Relaxed structures from a DFT study of an O vacancy near the interface of amorphous Al2O3 on amorphous InGaZnO4

They can include metastable forms and reference structures, such as a clean host or a free molecule. Learned potentials proposed many of the starting structures, and made any amorphous part.

A periodic cell (Al52Ga20In20O157Zn20, charge +2), relaxed in r2SCAN:
269
Lattice="11 0 0 0 11 0 0 0 25.6374" pbc="T T T"
O 7.562 9.485 0.228
O 0.271 9.918 0.229
Ga 8.292 3.748 0.318
In 2.571 3.966 0.505
Zn 6.946 0.26 0.699
Zn 3.549 0.556 0.701
O 5.7 7.188 0.669
Ga 5.692 5.305 1.08
O 8.964 5.328 1.092
In 3.576 7.523 1.088
O 1.39 7.724 1.141
In 9.402 9.099 1.056
O 5.849 3.24 1.174
In 10.94 6.149 1.167
O 3.838 5.393 1.343
O 9.084 2.664 1.614
Zn 10.991 2.905 1.64
O 3.33 9.836 1.625
O 0.404 0.976 1.743
O 3.095 2.219 1.661
Zn 1.451 9.654 1.833
O 0.925 4.493 2.186
O 5.819 0.309 2.373
O 9.638 7.555 2.542
O 8.774 10.619 2.465
Ga 5.776 2.143 2.578
O 6.399 5.576 2.87
Zn 8.445 5.827 2.943
Ga 10.347 0.329 3.084
O 4.298 7.725 3.102
Ga 2.85 2.054 3.455
Zn 8.843 2.91 3.504
O 0.385 9.754 3.492
In 4.258 9.91 3.511
O 1.045 6.739 3.741
O 7.141 2.137 3.834
O 4.597 2.731 3.909
Zn 4.98 4.738 3.965
Ga 1.337 4.899 3.978
Ga 10.726 8.007 3.974
In 7.359 10.952 4.129
O 2.931 0.418 4.247
O 9.36 4.575 4.265
Zn 2.867 7.155 4.276
In 6.037 7.358 4.287
O 1.629 3.041 4.353
O 10.088 1.494 4.493
O 6.006 9.427 4.506
O 3.205 5.225 4.589
O 7.931 6.937 5.002
Zn 1.571 10.228 5.021
O 2.937 8.877 5.128
Ga 5.768 2.484 5.489
O 6.18 4.303 5.549
O 8.743 10.096 5.484
Zn 0.128 2.962 5.625
O 10.659 8.178 5.782
O 0.854 4.921 5.929
O 6.661 0.975 5.975
In 8.282 5.036 5.958
O 5.064 6.867 6.131
In 2.814 4.103 6.398
In 9.734 0.574 6.488
O 4.199 2.411 6.608
In 8.658 8.275 6.575
Zn 0.296 6.571 6.713
O 0.795 10.801 6.713
In 3.889 8.349 6.911
Zn 2.805 0.968 6.995
O 1.544 2.528 7.133
O 9.75 2.657 7.051
Zn 5.66 5.421 7.348
O 4.178 10.46 7.288
O 9.409 6.353 7.38
O 1.748 7.722 7.592
In 6.38 10.884 7.673
O 7.458 4.462 7.811
O 7.038 8.876 7.781
Ga 0.796 9.324 7.834
O 4.001 4.564 8.106
O 8.448 0.474 8.207
In 8.103 2.611 8.556
Ga 4.42 2.735 8.56
O 10.113 9.132 8.613
O 6.091 1.925 8.685
In 0.24 3.042 8.687
Zn 8.556 5.58 9.004
O 4.195 8.384 9.032
O 3.324 1.213 9.115
Ga 3.882 10.29 9.182
O 5.94 6.156 9.251
O 1.957 9.809 9.291
Zn 2.271 7.721 9.552
In 6.296 8.199 9.605
O 10.925 1.222 9.661
O 9.52 3.905 9.667
O 5.688 10.435 9.845
O 1.584 3.828 10.044
In 9.35 0.005 10.07
Zn 1.633 0.544 10.052
Ga 9.981 7.986 10.087
Ga 4.646 5.299 10.22
O 8.32 7.147 10.183
O 0.489 7.016 10.336
O 4.496 3.432 10.406
Zn 6.159 1.337 10.572
O 8.108 1.644 10.651
O 3.162 6.434 10.716
Ga 2.852 2.962 11.167
O 9.825 9.399 11.343
In 1.245 5.412 11.41
O 2.174 1.346 11.701
In 9.338 3.066 11.68
Zn 7.46 6.366 11.835
O 3.38 9.324 11.801
Ga 4.243 7.523 11.932
O 5.934 8.479 11.942
O 5.372 5.932 11.953
O 5.269 1.197 12.241
O 7.94 4.548 12.213
Zn 5.036 10.307 12.275
O 2.659 4.224 12.483
O 10.751 4.379 12.579
O 10.102 1.287 12.737
Ga 0.941 1.123 13.029
Ga 9.863 8.767 13.092
O 8.309 7.682 13.185
Zn 4.146 5.026 13.34
Ga 2.314 9.048 13.308
O 0.595 8.02 13.432
O 3.347 7.357 13.53
Ga 5.87 2.001 13.725
Ga 6.741 8.47 13.745
Al 7.31 4.169 13.768
O 5.585 3.815 13.853
O 1.388 10.592 13.902
O 7.76 2.425 13.982
O 6.289 10.224 14.031
Al 0.548 4.052 14.097
O 1.119 2.432 14.245
O 1.492 5.455 14.412
O 9.514 9.844 14.529
In 9.193 0.945 14.695
O 7.455 5.488 14.945
Al 0.809 6.993 14.894
O 3.221 9.33 15.033
O 5.783 7.623 15.192
O 4.162 5.75 15.313
Al 3.788 7.627 15.347
O 5.245 1.445 15.387
O 10.218 7.133 15.627
Al 1.944 10.38 15.667
Al 6.126 10.916 15.653
Al 5.837 5.689 15.826
O 2.919 3.433 15.854
O 0.09 4.021 15.882
Al 2.557 5.181 15.923
O 2.129 7.09 16.049
Al 9.82 8.914 16.041
Al 1.24 2.441 16.064
Al 8.605 6.418 16.064
O 7.784 0.23 16.191
O 2.16 0.969 16.305
O 10.354 1.728 16.29
O 8.187 8.197 16.32
Al 4.466 2.762 16.409
O 0.462 9.579 16.366
O 5.693 4.076 16.718
Al 9.699 3.356 16.844
O 5.518 9.749 16.781
Al 6.503 8.218 16.932
O 8.837 4.973 17.082
O 7.986 2.685 17.259
O 6.707 6.362 17.301
O 4.141 7.665 17.319
Al 7.215 4.218 17.621
O 2.418 5.195 17.719
O 2.704 10.108 17.653
Al 7.87 1.023 17.779
O 4.216 1.929 17.93
Al 4.207 9.323 17.876
O 1.39 2.557 18.017
Al 2.569 1.016 18.148
Al 0.951 9.538 18.101
Al 2.714 6.888 18.168
O 6.433 0.474 18.641
O 10.184 3.388 18.586
Al 1.178 4.289 18.648
O 1.349 7.908 18.588
O 10.167 9.046 18.57
O 6.755 8.477 18.703
O 9.309 0.737 18.77
Al 10.848 1.737 18.846
O 0.059 5.651 18.845
O 0.869 0.178 18.855
Al 7.189 6.753 19.124
O 7.442 4.691 19.309
Al 9.406 4.972 19.265
O 8.927 6.761 19.262
Al 10.683 7.367 19.261
Al 5.079 1.484 19.473
O 4.54 9.331 19.64
Al 9.46 10.225 19.693
O 3.441 6.698 19.833
Al 6.363 9.927 19.824
O 3.3 0.848 19.881
O 1.907 4.19 20.306
O 5.93 6.354 20.31
O 5.958 2.775 20.442
O 0.467 1.876 20.533
O 7.972 10.152 20.539
Al 4.811 7.721 20.701
Al 0.991 0.142 20.774
Al 6.117 4.596 20.793
O 5.536 0.332 20.883
O 2.069 9.709 20.853
O 9.748 4.678 20.98
Al 2.947 5.475 20.998
O 0.062 7.426 20.992
Al 3.754 10.446 20.969
O 10.443 10.342 21.103
O 6.181 8.741 21.438
Al 1.333 3 21.509
O 4.358 4.566 21.618
Al 6.569 1.635 21.83
Al 0.036 5.759 21.848
Al 1.639 8.128 21.764
O 3.603 8.17 21.987
O 1.817 6.252 22.108
Al 7.556 9.582 22.166
O 8.238 2.322 22.255
O 7.161 4.848 22.295
Al 8.829 4.167 22.416
O 2.706 2.429 22.512
O 1.015 0.406 22.574
O 0.473 3.991 22.645
O 3.859 10.896 22.776
Al 4.135 3.385 22.931
Al 10.591 10.21 22.902
O 6.954 0.081 23.011
O 9.04 9.062 23.007
O 5.598 2.405 23.131
O 9.775 5.92 23.123
Al 2.478 0.835 23.337
O 0.741 8.802 23.271
O 5.002 6.397 23.623
Al 4.137 7.875 23.628
Al 6.568 5.75 23.716
Al 9.27 7.449 23.786
Al 5.334 10.806 23.773
Al 8.697 1.712 23.879
O 9.99 0.523 24.19
O 9.309 3.527 24.195
O 7.565 7.159 24.196
O 5.357 9.094 24.241
Al 0.093 3.947 24.336
O 4.053 3.484 24.697
O 2.828 8.048 24.768
O 2.15 0.545 24.997
Al 5.709 2.647 25.025
Al 1.042 8.384 25.018
O 6.699 4.6 25.096
O 5.19 0.808 25.243
O 7.497 1.948 25.188
O 0.992 5.162 25.217
O 10.255 7.664 25.25
Al 6.555 8.217 25.214
O 0.576 2.586 25.346
Al 0.437 0.753 25.508

A periodic cell (Al52Ga20In20O157Zn20, charge +2), relaxed in HSE06:
269
Lattice="11 0 0 0 11 0 0 0 25.6374" pbc="T T T"
O 7.552 9.444 0.236
O 0.259 9.899 0.201
Ga 8.3 3.711 0.285
In 2.579 3.952 0.472
O 5.679 7.176 0.64
Zn 6.923 0.217 0.695
Zn 3.55 0.565 0.689
Ga 5.688 5.295 1.046
O 8.967 5.297 1.04
In 9.394 9.08 1.029
In 10.931 6.125 1.117
In 3.571 7.492 1.087
O 1.393 7.705 1.133
O 5.838 3.231 1.159
O 3.836 5.374 1.317
O 9.092 2.667 1.614
Zn 0.004 2.905 1.608
O 0.389 0.961 1.707
O 3.083 2.219 1.67
O 3.297 9.902 1.698
Zn 1.428 9.653 1.791
O 0.903 4.519 2.176
O 5.812 0.319 2.387
O 8.747 10.597 2.44
O 9.632 7.526 2.501
Ga 5.775 2.149 2.564
O 6.385 5.601 2.839
Zn 8.424 5.8 2.871
Ga 10.312 0.332 3.028
O 4.287 7.737 3.085
O 0.348 9.747 3.442
Ga 2.857 2.076 3.458
Zn 8.848 2.917 3.499
In 4.218 9.926 3.541
O 7.132 2.158 3.824
O 1.074 6.754 3.769
O 4.605 2.737 3.9
Zn 4.984 4.743 3.939
Ga 10.714 7.982 3.918
Ga 1.35 4.916 3.959
In 7.331 10.954 4.1
O 9.323 4.607 4.241
O 1.596 3.06 4.28
Zn 2.897 7.154 4.303
In 6.019 7.389 4.269
O 2.916 0.497 4.426
O 10.076 1.485 4.444
O 5.965 9.452 4.498
O 3.214 5.213 4.588
O 7.883 6.98 5.01
Zn 1.465 10.144 5.002
O 2.941 8.918 5.105
Ga 5.84 2.531 5.457
O 6.206 4.355 5.521
O 8.693 10.102 5.452
Zn 0.173 2.938 5.594
O 10.628 8.185 5.712
O 0.888 4.933 5.943
In 8.284 5.098 5.928
O 6.676 0.991 5.95
O 5.018 6.936 6.106
In 9.703 0.57 6.42
In 2.831 4.14 6.418
Zn 2.966 0.997 6.487
In 8.649 8.294 6.535
O 4.285 2.475 6.59
Zn 0.325 6.623 6.671
O 0.695 10.785 6.651
In 3.891 8.442 6.9
O 1.641 2.457 7.023
O 9.812 2.626 7.015
Zn 5.668 5.487 7.318
O 9.429 6.401 7.337
O 4.18 10.576 7.261
O 1.764 7.83 7.554
In 6.442 10.923 7.659
O 7.499 4.493 7.781
O 7.077 8.915 7.787
Ga 0.798 9.409 7.855
O 4.045 4.59 8.065
O 8.484 0.518 8.173
In 8.15 2.644 8.526
Ga 4.487 2.773 8.527
In 0.313 2.907 8.592
O 10.123 9.204 8.633
O 6.151 1.96 8.662
Zn 8.643 5.587 8.958
O 4.21 8.513 8.997
Ga 3.92 10.448 9.133
O 5.947 6.248 9.208
O 2.005 9.909 9.257
O 3.445 1.345 9.402
Zn 2.347 7.864 9.531
O 9.617 3.884 9.581
In 6.286 8.267 9.6
O 10.957 1.202 9.692
O 1.789 3.73 9.794
O 5.747 10.478 9.77
In 9.357 0.009 10.027
Ga 9.984 8.02 10.065
Zn 1.637 0.51 10.186
Ga 4.736 5.353 10.228
O 0.539 7.099 10.178
O 8.369 7.122 10.178
O 4.621 3.513 10.383
Zn 6.201 1.335 10.568
O 8.154 1.664 10.619
O 3.199 6.458 10.645
In 1.318 5.378 10.928
Ga 2.998 2.817 10.989
O 9.81 9.413 11.331
In 9.413 3.068 11.624
O 2.107 1.407 11.786
Zn 7.525 6.358 11.85
O 5.399 5.978 11.944
O 5.866 8.534 11.937
O 3.3 9.297 11.881
Ga 4.217 7.542 11.955
O 5.242 1.194 12.218
O 0.041 4.279 12.161
O 8.083 4.557 12.275
O 2.714 4.168 12.362
Zn 4.938 10.321 12.377
O 10.089 1.335 12.775
Ga 0.896 1.105 13.132
Ga 9.809 8.786 13.085
O 8.242 7.727 13.168
Al 1.257 3.968 13.37
Zn 4.138 5.099 13.377
O 0.525 7.978 13.421
Ga 2.219 8.971 13.363
O 3.299 7.241 13.519
Ga 5.809 2.006 13.723
O 5.561 3.824 13.762
Al 7.294 4.149 13.756
Ga 6.659 8.456 13.765
O 1.343 10.562 13.947
O 7.676 2.401 13.968
O 6.211 10.206 14.069
O 1.139 2.515 14.245
O 1.32 5.281 14.434
O 9.491 9.887 14.505
In 9.129 1.012 14.703
Al 0.695 6.852 14.829
O 7.373 5.488 14.912
O 3.1 9.216 15.058
O 5.713 7.585 15.198
O 5.222 1.437 15.389
O 4.068 5.681 15.366
Al 3.658 7.511 15.387
O 10.117 7.119 15.543
Al 1.883 10.337 15.724
Al 6.108 10.918 15.689
Al 5.767 5.654 15.835
O 2.953 3.38 15.874
Al 2.331 5.07 16.043
Al 8.514 6.418 16.032
O 1.987 6.966 16.007
Al 9.778 8.895 15.973
O 10.366 1.974 16.086
Al 1.273 2.497 16.082
O 7.771 0.243 16.197
O 2.073 0.946 16.321
O 8.137 8.216 16.284
O 0.381 9.563 16.413
Al 4.475 2.739 16.455
O 0.558 4.138 16.619
O 5.722 4.035 16.712
O 5.482 9.73 16.793
Al 9.834 3.441 16.938
Al 6.464 8.197 16.922
O 8.861 4.953 16.975
O 8.048 2.667 17.287
O 6.726 6.34 17.269
O 4.062 7.642 17.316
Al 7.265 4.183 17.583
O 2.658 10.079 17.643
Al 7.887 1.021 17.8
O 2.568 5.172 17.833
O 4.214 1.861 17.941
Al 4.165 9.296 17.879
Al 0.907 9.48 18.142
Al 2.542 0.968 18.183
O 1.408 2.42 18.182
Al 2.742 6.842 18.273
Al 1.148 4.256 18.495
O 6.45 0.445 18.648
O 1.358 7.859 18.616
O 10.169 8.977 18.65
O 9.348 0.692 18.742
O 10.137 3.332 18.704
O 6.735 8.426 18.691
O 0.84 0.093 18.945
O 0.047 5.613 18.9
Al 10.872 1.712 18.967
Al 7.192 6.707 19.114
O 7.451 4.665 19.279
O 8.92 6.711 19.299
Al 10.681 7.315 19.302
Al 9.417 4.934 19.357
Al 5.073 1.422 19.481
O 4.543 9.291 19.636
Al 9.485 10.2 19.708
Al 6.369 9.888 19.812
O 3.323 0.765 19.893
O 3.467 6.698 19.909
O 1.878 4.177 20.281
O 5.943 6.312 20.311
O 5.953 2.736 20.44
O 7.978 10.123 20.522
O 0.447 1.804 20.647
Al 4.838 7.689 20.729
Al 0.978 0.073 20.832
Al 6.111 4.556 20.782
O 5.558 0.287 20.895
O 2.057 9.651 20.881
Al 2.937 5.419 20.99
O 0.064 7.371 21.031
Al 3.749 10.363 20.991
O 9.736 4.648 21.053
O 10.415 10.308 21.155
O 6.208 8.709 21.432
Al 1.354 2.995 21.483
O 4.356 4.52 21.618
Al 6.567 1.603 21.811
Al 1.643 8.079 21.777
Al 0.064 5.712 21.88
O 3.635 8.21 21.999
O 1.854 6.232 22.124
O 8.221 2.292 22.249
Al 7.575 9.563 22.151
O 7.147 4.811 22.296
Al 8.799 4.112 22.438
O 2.703 2.381 22.5
O 1.023 0.302 22.633
O 0.529 3.983 22.648
O 3.871 10.878 22.785
Al 4.133 3.327 22.912
Al 10.585 10.152 22.934
O 6.994 0.066 23.019
O 9.032 9.021 23.026
O 5.591 2.344 23.129
O 9.824 5.874 23.185
Al 2.482 0.8 23.338
O 0.728 8.73 23.285
O 5.014 6.415 23.609
Al 4.15 7.893 23.633
Al 6.56 5.732 23.701
Al 9.284 7.409 23.789
Al 5.356 10.811 23.755
Al 8.664 1.65 23.859
O 9.97 0.492 24.194
O 9.308 3.481 24.177
O 7.576 7.12 24.194
O 5.379 9.099 24.231
Al 0.087 3.942 24.312
O 4.055 3.452 24.679
O 2.851 8.064 24.791
O 2.153 0.547 25.004
Al 5.713 2.629 25.014
Al 1.049 8.36 25.018
O 6.688 4.578 25.08
O 5.203 0.787 25.248
O 7.496 1.935 25.187
O 1.007 5.132 25.21
Al 6.556 8.188 25.186
O 0.569 2.578 25.324
O 10.253 7.647 25.262
Al 0.428 0.745 25.475

A periodic cell (Al52Ga20In20O157Zn20), relaxed in HSE06:
269
Lattice="11 0 0 0 11 0 0 0 25.6374" pbc="T T T"
O 7.583 9.459 0.22
O 0.275 9.901 0.22
Ga 8.31 3.747 0.3
In 2.59 3.948 0.48
O 5.702 7.185 0.634
Zn 6.923 0.224 0.658
Zn 3.557 0.548 0.676
In 9.414 9.072 1.045
Ga 5.691 5.302 1.064
O 8.981 5.322 1.075
In 3.583 7.514 1.063
O 1.396 7.704 1.114
O 5.841 3.221 1.167
In 10.956 6.128 1.155
O 3.839 5.393 1.28
O 3.061 2.214 1.636
O 9.091 2.679 1.608
Zn 0 2.879 1.611
O 3.346 9.806 1.579
O 0.395 0.949 1.717
Zn 1.467 9.642 1.816
O 0.919 4.469 2.185
O 5.811 0.288 2.32
O 9.656 7.53 2.517
O 8.806 10.564 2.47
Ga 5.816 2.109 2.564
O 6.38 5.565 2.852
Zn 8.439 5.798 2.928
Ga 10.371 0.288 3.075
O 4.295 7.699 3.068
Ga 2.847 2.024 3.434
Zn 8.86 2.859 3.514
O 0.41 9.719 3.48
In 4.27 9.878 3.462
O 1.067 6.714 3.7
O 7.173 2.051 3.806
O 4.605 2.664 3.876
Ga 10.748 7.972 3.945
Zn 4.995 4.676 3.973
Ga 1.354 4.872 3.965
O 2.902 0.347 4.117
In 7.379 10.911 4.121
O 9.302 4.552 4.258
Zn 2.884 7.114 4.263
In 6.012 7.33 4.282
O 1.646 3.007 4.368
O 6.027 9.387 4.4
O 10.121 1.453 4.472
O 3.213 5.18 4.562
O 7.889 6.905 5.002
Zn 1.607 10.182 5.025
O 2.968 8.832 5.117
Ga 5.69 2.41 5.507
O 6.167 4.208 5.52
O 8.744 10.078 5.492
Zn 0.125 2.968 5.672
O 10.62 8.119 5.736
O 6.557 0.878 5.926
O 0.855 4.921 5.882
In 8.24 5.011 5.948
O 5.048 6.849 6.117
In 2.781 4.047 6.377
In 9.768 0.547 6.474
O 4.126 2.333 6.585
In 8.645 8.237 6.558
Zn 0.273 6.553 6.718
O 0.82 10.748 6.718
In 3.862 8.309 6.925
O 9.719 2.607 7.017
Zn 2.724 0.955 7.117
O 1.481 2.549 7.188
O 4.138 10.408 7.287
Zn 5.627 5.409 7.378
O 9.384 6.318 7.362
O 1.724 7.715 7.608
In 6.363 10.83 7.659
O 7.42 4.446 7.776
O 7.049 8.827 7.791
Ga 0.819 9.329 7.922
O 3.986 4.509 8
O 8.434 0.43 8.135
In 8.079 2.564 8.486
O 6.075 1.899 8.644
Ga 4.408 2.733 8.557
O 10.132 9.078 8.65
In 0.241 3.031 8.82
Zn 8.547 5.522 9.004
O 4.189 8.344 9.018
O 3.328 1.184 9.12
Ga 3.877 10.241 9.177
O 5.913 6.128 9.272
O 1.971 9.789 9.356
O 10.969 1.104 9.552
O 9.421 3.792 9.613
Zn 2.25 7.609 9.572
In 6.285 8.157 9.626
O 5.691 10.392 9.773
O 1.68 3.92 9.991
In 9.37 10.925 9.966
Ga 9.986 7.92 10.145
Zn 1.665 0.525 10.172
O 8.323 7.08 10.206
O 4.518 3.452 10.371
Ga 4.698 5.311 10.367
O 0.484 6.939 10.393
Zn 6.127 1.243 10.544
O 8.078 1.485 10.581
O 3.218 6.451 10.762
Ga 2.862 3.044 11.178
O 9.752 9.384 11.31
In 1.192 5.342 11.598
O 2.179 1.446 11.741
In 9.166 2.837 11.707
Zn 7.53 6.316 11.937
O 3.368 9.372 11.881
O 5.439 5.959 12.024
Ga 4.218 7.54 11.984
O 5.888 8.507 11.953
O 5.254 1.219 12.237
O 10.938 3.686 12.152
O 8.092 4.541 12.339
Zn 4.985 10.338 12.422
O 2.829 4.29 12.498
O 10.14 1.121 12.803
Ga 0.961 1.317 13.107
Ga 9.794 8.948 13.106
O 8.296 7.766 13.207
Zn 4.311 4.958 13.437
O 0.544 8.265 13.435
Ga 2.27 9.122 13.36
O 3.276 7.342 13.526
Ga 5.909 2.048 13.698
O 0.517 5.567 13.657
O 7.774 2.247 13.809
Ga 6.686 8.446 13.762
Al 10.865 3.961 13.927
O 1.53 10.776 13.948
O 5.826 3.861 13.979
Al 7.667 4.088 13.975
O 6.24 10.191 14.082
O 0.988 2.644 14.358
Al 0.635 6.946 14.646
O 9.493 9.954 14.591
In 9.308 1.105 14.795
O 7.501 5.544 15.027
O 3.087 9.218 15.125
O 5.766 7.593 15.219
Al 3.637 7.498 15.339
O 5.313 1.455 15.381
O 4.141 5.698 15.377
O 10.208 7.239 15.613
O 1.97 6.738 15.733
Al 1.942 10.442 15.69
Al 6.19 10.936 15.681
Al 5.848 5.677 15.824
O 3.069 3.407 15.872
Al 9.835 8.977 16.039
Al 1.39 2.537 16.118
Al 2.481 5.052 16.141
Al 8.654 6.482 16.059
O 7.83 0.316 16.221
O 2.238 1.012 16.327
O 10.539 1.878 16.445
Al 4.594 2.755 16.436
O 0.688 4.258 16.425
O 8.201 8.243 16.362
O 0.457 9.67 16.401
Al 9.876 3.551 16.763
O 5.772 4.082 16.764
O 5.538 9.746 16.794
Al 6.523 8.212 16.925
O 8.945 5.109 17.17
O 8.104 2.785 17.254
O 6.688 6.376 17.345
O 3.967 7.672 17.294
Al 7.306 4.296 17.613
O 2.726 10.162 17.696
Al 7.921 1.13 17.787
Al 4.197 9.317 17.849
O 4.305 1.921 17.944
O 2.599 5.228 17.901
O 1.538 2.535 18.134
Al 0.979 9.569 18.111
Al 2.638 1.045 18.17
Al 2.765 6.889 18.365
Al 1.141 4.317 18.527
O 10.289 3.471 18.578
O 1.388 7.935 18.576
O 10.203 9.072 18.6
O 6.5 0.518 18.652
Al 10.908 1.778 18.749
O 6.74 8.477 18.708
O 9.344 0.793 18.77
O 0.872 0.18 18.883
O 0.102 5.735 18.871
Al 7.211 6.767 19.139
O 7.473 4.726 19.323
Al 9.462 5.03 19.251
O 8.943 6.812 19.336
Al 10.701 7.416 19.283
Al 5.129 1.488 19.482
O 4.563 9.338 19.632
Al 9.499 10.285 19.676
Al 6.392 9.95 19.794
O 3.361 0.857 19.897
O 3.481 6.753 19.972
O 1.856 4.262 20.317
O 5.962 6.373 20.345
O 0.452 1.885 20.519
O 5.995 2.789 20.456
O 8.003 10.153 20.508
Al 0.978 0.169 20.764
Al 6.157 4.61 20.786
Al 4.866 7.754 20.752
O 5.59 0.337 20.888
O 2.069 9.735 20.862
O 9.775 4.702 20.971
Al 2.95 5.462 21.041
O 0.12 7.445 21.008
Al 3.762 10.438 20.96
O 10.44 10.357 21.117
Al 1.321 3.023 21.46
O 6.218 8.768 21.454
O 4.377 4.556 21.625
Al 6.606 1.652 21.816
Al 0.08 5.763 21.826
Al 1.671 8.151 21.778
O 3.637 8.269 22.008
Al 7.601 9.609 22.137
O 1.854 6.279 22.159
O 8.265 2.338 22.251
O 7.187 4.847 22.303
Al 8.867 4.189 22.403
O 2.695 2.443 22.491
O 1.012 0.415 22.573
O 0.478 3.991 22.64
O 3.877 10.934 22.76
Al 4.148 3.352 22.904
Al 10.609 10.215 22.897
O 7.006 0.099 23.009
O 9.058 9.061 23.002
O 5.613 2.382 23.123
O 9.806 5.926 23.107
Al 2.478 0.848 23.313
O 0.758 8.817 23.278
O 5.041 6.452 23.586
Al 4.159 7.918 23.631
Al 6.582 5.754 23.708
Al 5.362 10.837 23.728
Al 9.292 7.448 23.767
Al 8.701 1.711 23.865
O 9.99 0.52 24.186
O 9.321 3.534 24.193
O 7.591 7.151 24.19
O 5.378 9.13 24.24
Al 0.106 3.929 24.323
O 4.066 3.47 24.67
O 2.842 8.049 24.762
O 2.155 0.539 24.973
Al 5.721 2.644 25.016
Al 1.051 8.379 25.011
O 6.696 4.605 25.096
O 5.204 0.809 25.218
O 7.508 1.957 25.176
O 1.004 5.124 25.225
O 10.27 7.653 25.236
Al 6.567 8.212 25.185
O 0.576 2.563 25.324
Al 0.442 0.735 25.486
